Relaxed surfaces of SiZnAl2N4 (Cm)

Miller indices refer to the conventional cell with roughly a = 15.5 Å, b = 6.2 Å, c = 5.3 Å, beta = 103.2°. A slab's termination, or an adsorbate's site, needn't be the most stable one. Unless it was free, the lattice is the bulk crystal's, which may come from another functional.

A (010) slab (24 Al, 48 N, 12 Si and 12 Zn atoms), relaxed in r2SCAN with the first 48 atoms held:
96
Lattice="5.2877 0 0 1.5847 15.0504 0 0 0 25.0249" pbc="T T F"
N 0.795 4.384 10.1
N 6.084 9.414 10.088
N 2.479 14.426 10.091
Al 4.307 10.023 10.25
Al 2.666 0.002 10.259
Al 0.87 2.498 10.271
Al 4.308 5.019 10.262
Al 0.815 7.527 10.261
Al 2.456 12.544 10.258
N 2.648 1.888 10.432
N 4.331 6.901 10.429
N 4.232 11.909 10.42
N 5.185 2.014 11.819
Si 3.51 2.508 11.819
N 3.561 4.261 11.819
Zn 1.686 5.024 11.819
N 1.799 7.072 11.819
Si 3.487 7.537 11.819
N 3.586 9.284 11.819
Zn 1.67 10.037 11.819
N 1.482 12.092 11.819
Si 5.073 12.543 11.819
N 4.958 14.288 11.819
Zn 6.864 15.031 11.819
N 2.648 1.888 13.206
N 4.331 6.901 13.209
N 4.232 11.909 13.218
Al 2.666 0.002 13.379
Al 0.87 2.498 13.367
Al 4.308 5.019 13.376
Al 0.815 7.527 13.377
Al 4.307 10.023 13.389
Al 2.456 12.544 13.38
N 0.795 4.384 13.538
N 2.479 14.426 13.547
N 6.084 9.414 13.55
Si 0.051 0.011 14.937
N 5.438 1.759 14.937
Zn 3.521 2.511 14.937
N 3.333 4.567 14.937
Si 1.637 5.018 14.937
N 1.522 6.762 14.937
Zn 3.428 7.506 14.937
N 3.334 9.539 14.937
Si 1.658 10.034 14.937
N 1.709 11.786 14.937
Zn 5.123 12.549 14.937
N 5.235 14.597 14.937
N 2.665 1.842 6.922
N 4.316 6.888 6.918
N 4.205 11.899 6.904
Al 2.536 0.118 7.301
Al 1.098 2.579 7.304
N 0.778 4.36 7.299
Al 4.433 5.166 7.316
Al 5.884 7.614 7.32
N 6.094 9.408 7.303
Al 4.446 10.19 7.307
Al 2.636 12.593 7.33
N 2.466 14.386 7.301
Zn 3.545 2.492 8.608
Zn 3.416 7.504 8.605
Zn 5.113 12.543 8.617
N 5.438 1.747 8.683
N 3.324 4.553 8.684
Si 1.628 5.014 8.67
N 1.526 6.765 8.686
N 3.345 9.532 8.684
Si 1.668 10.02 8.675
N 1.686 11.777 8.701
N 5.231 14.575 8.686
Si 1.633 15.043 8.666
N 0.786 4.371 16.331
N 6.092 9.403 16.324
N 2.47 14.409 16.331
Al 0.879 2.494 16.549
Al 4.316 5.015 16.538
Al 0.807 7.532 16.538
Al 4.336 10.001 16.516
Al 2.456 12.54 16.533
Al 4.225 15.025 16.537
N 2.62 1.846 16.724
N 4.353 6.881 16.711
N 4.2 11.87 16.68
Si 3.706 2.632 17.781
Si 3.277 7.674 17.773
Si 5.264 12.652 17.76
Zn 5.124 0.054 17.947
Zn 1.816 5.105 17.906
N 5.191 1.956 18.021
N 3.517 4.248 18.021
N 1.784 7.015 18.019
N 3.558 9.275 18.019
Zn 1.834 10.14 17.979
N 1.473 12.013 18.025
N 4.973 14.246 18.021

A (010) slab (24 Al, 48 N, 12 Si and 12 Zn atoms), relaxed in r2SCAN:
96
Lattice="5.2877 0 0 1.5847 15.0504 0 0 0 26.4328" pbc="T T F"
N 2.299 14.448 6.92
Al 2.101 12.767 7.122
N 0.917 5.079 7.156
N 6.113 8.729 7.211
Al 1.055 6.985 7.287
Al 5.157 3.772 7.876
Si 0.075 0.1 8.334
N 5.445 1.927 8.423
Si 1.563 9.748 8.391
N 1.474 11.662 8.378
N 3.492 4.224 8.581
Si 1.955 5.016 8.574
N 3.245 9.624 8.599
N 5.261 14.815 8.62
Zn 3.42 2.01 8.653
Zn 3.694 7.786 8.653
Zn 5.112 12.848 8.678
N 2.029 6.696 8.852
N 0.845 4.297 9.808
N 2.468 14.439 9.808
N 6.032 9.391 9.928
Al 4.281 10.057 10.018
Al 2.402 12.528 10.006
Al 0.86 2.433 10.126
Al 4.375 4.989 10.147
Al 4.218 15.015 10.126
Al 0.959 7.535 10.155
N 4.193 11.961 10.224
N 4.496 6.845 10.313
N 2.578 1.829 10.397
N 3.604 9.274 11.641
Zn 1.679 10.02 11.58
N 1.471 12.093 11.596
Si 5.059 12.541 11.648
Zn 1.587 14.995 11.589
N 5.173 1.992 11.665
Si 3.505 2.492 11.714
N 3.584 4.249 11.69
Zn 1.718 5.014 11.677
N 1.886 7.038 11.715
Si 3.567 7.526 11.673
N 4.966 14.271 11.668
N 4.236 11.882 13.046
N 2.663 1.89 13.102
N 4.375 6.895 13.087
Al 2.709 0.001 13.215
Al 0.875 2.467 13.229
Al 0.857 7.526 13.218
Al 4.311 9.992 13.204
Al 2.465 12.542 13.167
Al 4.317 5.017 13.266
N 6.099 9.415 13.331
N 2.523 14.42 13.346
N 0.8 4.357 13.387
Si 1.654 10.018 14.719
N 1.733 11.774 14.743
N 5.322 14.563 14.717
Si 0.131 0.001 14.76
N 5.456 1.749 14.792
N 3.323 4.568 14.836
Si 1.623 5.016 14.785
N 1.53 6.746 14.765
Zn 3.438 7.47 14.844
N 3.321 9.517 14.767
Zn 5.154 12.539 14.755
Zn 3.531 2.495 14.853
N 6.014 9.355 16.036
N 2.644 14.371 16.12
N 0.757 4.436 16.209
Al 2.81 0.01 16.277
Al 6.069 7.49 16.307
Al 4.296 9.958 16.307
Al 2.523 12.515 16.285
Al 0.845 2.532 16.415
Al 4.253 5.003 16.427
N 2.595 1.865 16.505
N 4.32 6.914 16.624
N 4.281 11.822 16.625
N 5.465 14.221 17.581
Zn 0.258 0.26 17.78
N 5.096 2.099 17.833
Zn 1.676 5.323 17.754
N 1.825 7.29 17.812
Zn 1.569 9.535 17.78
N 1.64 11.749 17.852
Si 5.391 12.541 17.859
Si 3.414 2.222 18.042
N 3.593 9.452 18.01
N 3.326 4.137 18.055
Si 3.512 7.625 18.099
Al 3.305 11.297 18.556
Al 4.491 14.51 19.146
N 2.677 1.204 19.222
Al 3.953 5.242 19.311
N 4.353 12.604 19.277
N 4.151 6.923 19.513

A (11-1) slab (18 Al, 36 N, 9 Si and 9 Zn atoms), relaxed in r2SCAN with the first 26 atoms held:
72
Lattice="8.1759 0 0 -3.5755 7.5494 0 0 0 25.6929" pbc="T T F"
N -0.975 2.471 10.683
Zn -1.097 4.508 10.99
N -1.18 7.456 11.326
Zn 2.468 1.955 11.404
N 0.789 5.093 11.492
Al 0.644 6.981 11.545
N 4.356 2.558 11.886
Al 4.177 4.442 11.984
Al -0.415 1.88 12.394
N 4.298 7.543 12.368
N -2.336 5.141 12.507
Si -2.272 6.889 12.572
N 1.256 2.601 12.89
Si 1.289 4.351 12.992
N 4.952 0.07 13.15
N 2.904 4.949 13.28
Si 4.878 1.802 13.377
Al 3.024 6.82 13.557
N 6.489 2.413 13.69
Al -1.605 4.279 14.008
N -1.758 7.4 14.16
N 0.205 4.741 14.305
Al 1.96 1.719 14.401
Zn 0.144 6.762 14.54
N 3.781 2.148 14.703
Zn 3.66 4.185 15.01
Zn 2.413 4.789 7.179
N 5.838 0.232 7.319
Zn 6.011 2.123 7.542
N 4.203 5.402 7.46
Al 3.892 7.159 7.72
N -0.448 2.918 7.863
Al -0.521 4.655 8.217
N 3.116 0.36 8.349
Al 3.04 2.151 8.514
N 1.068 5.494 8.471
Si 1.127 7.276 8.495
N 4.694 2.921 8.843
Si 4.712 4.673 8.927
N 0.21 0.408 9.093
N -1.865 5.31 9.241
Si 0.101 2.144 9.301
Al -1.71 7.18 9.503
N 1.714 2.771 9.65
Al 1.835 4.629 10.019
N 5.24 0.157 10.136
N 3.643 5.057 10.272
Al 5.388 2.022 10.409
Zn 3.563 7.09 10.554
N 3.56 7.14 15.339
Zn 7.208 1.654 15.449
N 5.541 4.77 15.481
Al -2.799 6.648 15.545
N 0.92 2.215 15.898
Al 0.742 4.077 16.048
N 0.889 7.26 16.356
Al 4.313 1.59 16.478
N 2.392 4.829 16.524
Si 2.476 6.576 16.631
N 5.966 2.358 16.974
Si 6.04 4.128 17.083
N -1.962 7.301 17.09
N -0.508 4.643 17.282
Al -0.418 6.417 17.293
Si 1.489 1.478 17.438
N 3.045 2.156 17.707
Al 3.333 3.936 17.844
Al 6.841 1.324 18.228
N 2.886 7.113 18.185
N 4.916 4.688 18.26
Zn 4.794 6.653 18.463
N 0.369 1.396 18.716

A (22-3) slab (42 Al, 84 N, 21 Si and 21 Zn atoms), relaxed in r2SCAN with the first 72 atoms held:
168
Lattice="8.3533 0 0 0.9734 19.3604 0 0 0 23.434" pbc="T T F"
N 1.245 18.06 10.039
Al 4.204 2.844 10.145
N 8.478 10.675 10.058
Al 8.869 12.527 10.143
N 3.999 12.833 10.11
N 7.241 13.485 10.1
N 2.704 15.608 10.07
Si 2.842 17.353 10.121
N 6.531 17.801 10.116
Si 5.708 0.179 10.191
Si 1.173 2.351 10.222
Al 8.054 5.025 10.189
N 6.274 5.676 10.228
Al 3.508 7.175 10.197
Zn 6.537 7.697 10.164
Zn 2.018 9.865 10.201
Zn 5.851 11.992 10.171
Al 4.356 14.688 10.2
Al 8.17 16.854 10.198
N 4.14 0.962 10.253
N 7.974 3.153 10.327
N 2.451 3.539 10.267
N 1.739 7.85 10.286
N 4.717 8.636 10.283
N 6.525 0.7 11.644
N 1.414 1.353 11.634
N 5.23 3.476 11.604
N 3.771 5.927 11.573
N 3.624 17.903 11.593
Al 3.042 0.395 11.677
Al 6.882 2.556 11.734
Al 2.343 4.721 11.733
Si 5.368 5.221 11.655
N 0.704 5.668 11.651
Si 0.854 7.407 11.725
Al 7.704 10.072 11.679
Al 3.2 12.253 11.724
Al 7.007 14.403 11.731
Zn 1.684 14.925 11.698
Zn 5.517 17.093 11.735
Zn 0.997 19.22 11.705
N 7.64 8.19 11.787
Si 4.672 9.579 11.757
N 5.951 10.767 11.801
N 1.421 12.904 11.762
N 5.239 15.078 11.82
N 8.217 15.864 11.817
N 3.12 10.381 11.861
N 6.15 5.77 13.127
N 8.73 10.704 13.138
N 7.27 13.155 13.107
Zn 4.21 2.793 13.232
Zn 3.523 7.088 13.24
Al 6.541 7.623 13.212
N 1.671 7.928 13.178
N 4.914 8.581 13.169
Si 8.868 12.449 13.189
N 4.203 12.896 13.185
Al 2.85 17.3 13.214
Al 5.726 0.12 13.258
N 3.947 0.772 13.296
Al 1.18 2.271 13.266
Zn 8.043 4.961 13.269
Al 2.028 9.784 13.268
Al 5.842 11.949 13.267
Si 4.354 14.635 13.259
N 2.786 15.418 13.322
Si 8.172 16.807 13.291
N 1.097 17.995 13.335
N 7.765 2.945 13.354
N 2.39 3.731 13.351
N 6.62 17.609 13.395
N 4.196 1.137 6.946
N 7.926 3.331 7.009
N 2.608 3.526 6.981
N 2.506 15.598 7.011
N 6.338 17.651 7.036
N 1.245 18.454 6.998
N 8.652 10.607 7.148
Zn 8.17 17.083 7.144
N 6.443 5.847 7.171
N 4.841 8.442 7.186
Zn 8.742 12.574 7.232
N 4.088 12.722 7.218
N 7.094 13.509 7.229
Zn 4.152 14.697 7.213
Al 2.638 17.354 7.226
Al 5.573 0.02 7.259
Al 1.154 2.502 7.256
Si 4.009 2.71 7.309
Al 6.439 7.641 7.329
N 1.999 8.058 7.27
Al 1.898 9.895 7.332
Si 7.822 4.916 7.375
Si 3.525 7.472 7.441
Al 5.799 12.302 7.353
N 4.991 3.458 8.523
N 0.505 5.614 8.548
N 7.594 8.388 8.513
Si 7.736 10.177 8.518
N 6.128 10.827 8.457
Al 1.686 15.005 8.535
Zn 3.04 0.417 8.577
Zn 6.863 2.564 8.613
Zn 2.334 4.711 8.552
Al 5.344 5.263 8.595
N 3.729 6.225 8.556
Al 0.862 7.453 8.644
Al 4.702 9.695 8.64
N 3.056 10.557 8.578
Si 3.195 12.347 8.607
Si 7.021 14.499 8.635
Al 5.541 17.106 8.577
Al 0.99 19.267 8.596
N 6.602 0.631 8.731
N 1.226 1.413 8.741
N 1.623 13.084 8.705
N 8.29 15.678 8.719
N 3.763 17.825 8.688
N 5.446 15.241 8.774
N 1.448 1.027 14.638
N 6.713 0.742 14.74
N 1.322 13.001 14.656
N 5.173 15.124 14.726
N 8.406 15.796 14.716
N 3.876 17.918 14.688
Si 3.042 0.291 14.765
Al 5.358 5.11 14.768
Al 0.884 7.315 14.814
N 7.485 8.051 14.848
Al 4.728 9.547 14.819
Zn 7.027 14.397 14.833
Al 1.697 14.912 14.806
Si 6.915 2.435 14.853
N 5.345 3.285 14.893
Si 2.35 4.619 14.887
N 3.627 5.862 14.883
Zn 7.752 10.093 14.872
N 2.971 10.174 14.884
N 5.939 10.959 14.922
Zn 3.184 12.25 14.853
Al 5.526 17.001 14.871
Al 0.992 19.159 14.878
N 0.803 5.483 14.971
Al 4.051 2.614 16.045
Si 6.389 7.409 15.964
Al 7.927 4.727 16.117
Al 3.499 7.199 16.104
Si 1.879 9.663 16.078
Si 5.84 12.231 16.112
Al 8.8 12.375 16.144
N 3.838 0.87 16.171
Zn 1.213 2.256 16.199
N 7.772 2.979 16.238
N 6.436 5.784 16.216
N 4.978 8.249 16.172
Al 4.148 14.55 16.192
Al 8.137 16.98 16.201
Zn 2.661 17.198 16.23
N 2.612 3.663 16.251
N 1.895 7.994 16.256
Zn 6.454 19.202 16.281
N 4.32 12.75 16.433
N 7.205 13.081 16.436
N 2.548 15.253 16.382
N 6.405 17.297 16.439
N 1.057 18.205 16.416
N 0.613 10.607 16.487

A (021) slab (24 Al, 48 N, 12 Si and 12 Zn atoms), relaxed in r2SCAN with the first 39 atoms held:
96
Lattice="8.8407 0 0 2.531 10.5315 0 0 0 24.5108" pbc="T T F"
Zn 2.953 1.63 10.725
Al 1.389 4.247 10.715
Si 8.664 6.861 10.699
Al 7.074 9.514 10.711
N 5.404 8.636 10.813
N 7.223 5.882 10.858
N 1.166 0.672 11.036
N 8.678 3.241 11.102
Al 5.967 1.699 11.324
Si 4.386 4.319 11.332
Al 2.819 6.956 11.342
Zn 10.065 9.592 11.338
N 10.023 6.002 11.392
N 8.388 8.399 11.498
N 2.874 3.465 11.575
N 4.451 0.614 11.666
Si 8.955 1.737 11.944
Al 7.398 4.352 11.929
Zn 5.849 6.973 11.911
Al 4.242 9.619 11.927
N 5.738 3.442 12.006
N 4.156 5.863 12.115
N 7.429 0.922 12.211
N 2.704 8.577 12.3
Si 4.077 0.407 13.364
Al 2.488 3.061 13.376
Zn 9.739 5.708 13.39
Al 8.175 8.325 13.38
N 0.818 2.183 13.478
N 5.168 9.961 13.523
N 7.952 4.75 13.701
N 6.623 7.32 13.767
Al 7.074 0.503 14.007
Zn 5.478 3.139 14.003
Al 3.911 5.777 13.989
Si 2.331 8.397 13.997
N 7.968 10.08 14.057
N 3.802 1.946 14.163
N 9.66 7.543 14.24
N 5.26 1.151 7.318
Al 3.668 0.278 8.037
N 7.429 4.553 8.141
N 0.473 1.903 8.22
Al 8.975 5.324 8.291
Zn 7.348 7.955 8.289
Si 1.816 2.778 8.39
N 5.681 7.073 8.43
N 4.608 9.807 8.393
Si 6.228 0.368 8.541
Al 5.013 2.646 8.546
N 3.248 2.024 8.735
N 1.713 4.46 8.756
Zn 3.429 5.597 8.856
N 9.058 7.072 8.934
Al 10.478 8.234 8.873
N 7.495 9.764 8.968
N 10.295 10.007 8.952
Al 0.673 0.295 9.062
Zn 7.847 2.883 9.073
Al 6.275 5.495 9.175
Si 4.764 8.288 9.191
N 3.159 7.464 9.505
N 6.294 1.769 9.572
N 4.779 4.396 9.576
N 2.397 4.69 14.289
Zn 1.2 0.488 14.501
Al 8.474 3.157 14.567
Si 6.904 5.824 14.623
Al 5.337 8.405 14.556
N 3.695 7.524 14.658
N 10.909 9.915 14.826
N 5.371 5.051 14.929
N 6.975 2.126 14.958
Si 2.085 4.49 16.037
Al 9.411 7.06 16.014
Zn 7.78 10.108 16.023
Al 3.614 1.889 16.125
N 9.451 3.505 16.177
N 7.661 6.294 16.152
N 5.894 8.857 16.385
N 2.057 0.86 16.527
Al 5.048 4.227 16.576
N 3.376 3.62 16.694
Zn 3.173 7.275 16.698
Si 6.581 1.975 16.767
N 1.801 5.987 16.773
Al 10.493 9.802 16.845
N 5.082 1.213 16.895
N 8.945 8.662 16.926
Al 0.603 1.87 16.989
Al 7.302 7.885 16.952
Si 4.594 9.768 16.967
Zn 8.016 4.567 17.061
N 7.921 1.043 17.351
N 6.472 3.574 17.415
N 3.238 9.021 17.475

A (010) slab (48 Al, 96 N, 24 Si and 24 Zn atoms), relaxed in r2SCAN:
192
Lattice="5.2877 0 0 -2.1184 30.1008 0 0 0 26.4118" pbc="T T F"
N -0.064 14.571 6.936
N 3.299 26.844 6.895
N 1.784 16.797 6.969
Zn 0 17.574 7.009
N -0.368 19.492 6.976
N 3.14 21.753 6.969
Zn -0.422 22.612 7.036
N -0.332 24.544 6.971
Zn 1.529 27.271 7.139
Si 1.398 15.196 7.201
Si 3.434 20.149 7.241
Si 3.47 25.211 7.209
N 0.759 4.394 8.322
N 0.795 9.363 8.348
N 2.485 14.385 8.29
N 2.368 19.397 8.339
N 2.367 24.437 8.252
N -1.237 29.521 8.318
Al -1.015 15.011 8.376
Al 2.378 22.532 8.443
Al -1.268 27.729 8.424
Al 2.513 17.509 8.474
Al 0.616 20.034 8.453
Al 0.604 25.02 8.485
N 2.67 1.924 8.717
Al 1.013 2.687 8.721
N 4.294 6.867 8.721
Al 0.666 7.639 8.724
Al 4.508 10.087 8.724
N 4.161 11.851 8.741
Al 2.541 12.631 8.719
N -1.036 16.903 8.696
N 0.619 21.933 8.654
N 0.475 26.951 8.663
Al 2.423 0.141 8.771
Al 4.476 5.077 8.755
Zn 1.669 5.022 10.037
Zn 1.68 10.012 10.022
N 3.368 22.127 10.044
N 3.045 27.144 10.023
Zn 3.152 30.093 10.006
N -0.079 2.023 10.101
Si 3.534 2.515 10.092
N 3.535 4.268 10.132
N 1.771 7.05 10.114
Si 3.46 7.516 10.088
N 3.567 9.264 10.113
N 1.445 12.075 10.099
Si -0.257 12.545 10.076
N -0.371 14.273 10.063
Zn 1.535 15.035 10.08
N 1.501 17.053 10.067
Si -0.182 17.533 10.057
N -0.13 19.299 10.057
Zn 3.288 20.055 10.093
Si -0.226 22.564 10.054
N -0.116 24.324 10.062
Zn 3.267 25.099 10.088
Si 1.357 27.608 10.076
N 1.257 29.35 10.091
N 0.618 21.942 11.443
N 0.505 26.957 11.445
N 2.669 1.892 11.494
N 4.304 6.903 11.511
N 4.217 11.903 11.519
N -1.045 16.932 11.465
Al -1.053 15.046 11.614
Al 2.464 17.534 11.605
Al 0.603 20.053 11.605
Al 2.388 22.569 11.605
Al 0.595 25.071 11.634
Al -1.271 27.61 11.607
Al 2.662 0.008 11.687
Al 0.885 2.499 11.675
Al 4.297 5.021 11.7
Al 0.793 7.523 11.692
Al 4.293 10.016 11.693
Al 2.436 12.528 11.686
N 0.788 4.386 11.834
N 0.787 9.411 11.849
N 2.461 14.411 11.805
N 2.379 19.427 11.781
N 2.373 24.462 11.779
N -1.234 29.481 11.814
Si 0.043 0.006 13.213
N 0.157 1.752 13.227
Zn 3.528 2.506 13.235
N 3.326 4.566 13.244
Si 1.63 5.013 13.231
N 1.509 6.76 13.243
Zn 3.415 7.499 13.24
N 3.321 9.536 13.241
Si 1.645 10.029 13.23
N 1.69 11.782 13.248
Zn -0.186 12.549 13.219
N -0.061 14.589 13.189
Si 1.628 15.056 13.198
N 1.741 16.802 13.185
Zn -0.175 17.556 13.176
N -0.377 19.616 13.168
Si 3.215 20.063 13.181
N 3.093 21.811 13.169
Zn -0.288 22.55 13.172
N -0.382 24.586 13.171
Si 3.23 25.08 13.181
N 3.274 26.832 13.164
Zn 1.398 27.6 13.192
N 1.523 29.64 13.223
N 0.794 4.376 14.631
N 0.788 9.412 14.633
N 2.469 14.431 14.598
N 2.373 19.436 14.577
N 2.371 24.461 14.563
N -1.242 29.461 14.607
Al -1.041 15.058 14.725
Al 2.469 17.549 14.736
Al 0.594 20.071 14.712
Al 2.378 22.574 14.72
Al 0.59 25.066 14.719
Al -1.267 27.578 14.726
Al 0.88 2.484 14.807
Al 4.306 5.003 14.807
Al 0.804 7.518 14.807
Al 4.298 10.021 14.778
Al 2.432 12.56 14.805
Al 0.532 30.096 14.798
N 2.658 1.882 14.947
N -1.034 16.942 14.917
N 0.601 21.953 14.901
N 0.514 26.954 14.893
N 4.321 6.892 14.969
N 4.208 11.906 14.966
N -0.083 2.002 16.345
Zn 1.704 5.005 16.319
N 3.587 9.274 16.35
Zn 1.682 10.049 16.324
Si -0.227 12.557 16.336
N -0.327 14.3 16.321
N 1.506 17.074 16.31
Si -0.169 17.566 16.32
N -0.168 19.318 16.279
N 3.356 22.101 16.297
Si -0.243 22.566 16.323
N -0.136 24.315 16.299
N 3.03 27.125 16.313
Si 1.328 27.595 16.335
N 1.214 29.324 16.349
Zn 3.12 30.086 16.331
Si 3.521 2.483 16.354
N 3.573 4.249 16.355
N 1.783 7.076 16.367
Si 3.477 7.514 16.358
N 1.46 12.094 16.389
Zn 1.567 15.042 16.406
Zn 3.254 20.072 16.375
Zn 3.265 25.062 16.389
Al 4.007 15.192 17.641
N 2.667 1.853 17.716
N 4.178 11.901 17.748
N -1.033 16.974 17.694
Al 2.597 17.737 17.691
Al 0.773 20.127 17.657
N 0.591 21.917 17.69
Al 2.25 22.689 17.688
Al 0.805 25.137 17.688
N 0.458 26.902 17.671
Al -1.162 27.682 17.693
N 4.322 6.882 17.758
Al 0.928 2.458 17.937
Al 4.307 9.97 17.927
Al 4.319 4.984 17.959
Al 0.794 7.482 17.969
Al 2.435 12.679 17.988
Al 0.569 30.062 18.036
N 0.784 4.346 18.073
N 2.466 14.47 18.094
N 2.344 19.445 18.09
N 2.38 24.413 18.063
N -1.218 29.435 18.122
N 0.783 9.386 18.16
Si 5.101 0.145 19.21
Si 1.849 5.098 19.171
Si 1.885 10.161 19.203
Zn -0.056 12.22 19.273
N 0.199 1.747 19.443
Zn 3.703 2.523 19.403
N 3.335 4.442 19.436
N 1.556 6.702 19.443
Zn 3.281 7.562 19.376
N 3.371 9.494 19.44
N 1.714 11.794 19.516
N 1.521 29.622 19.476
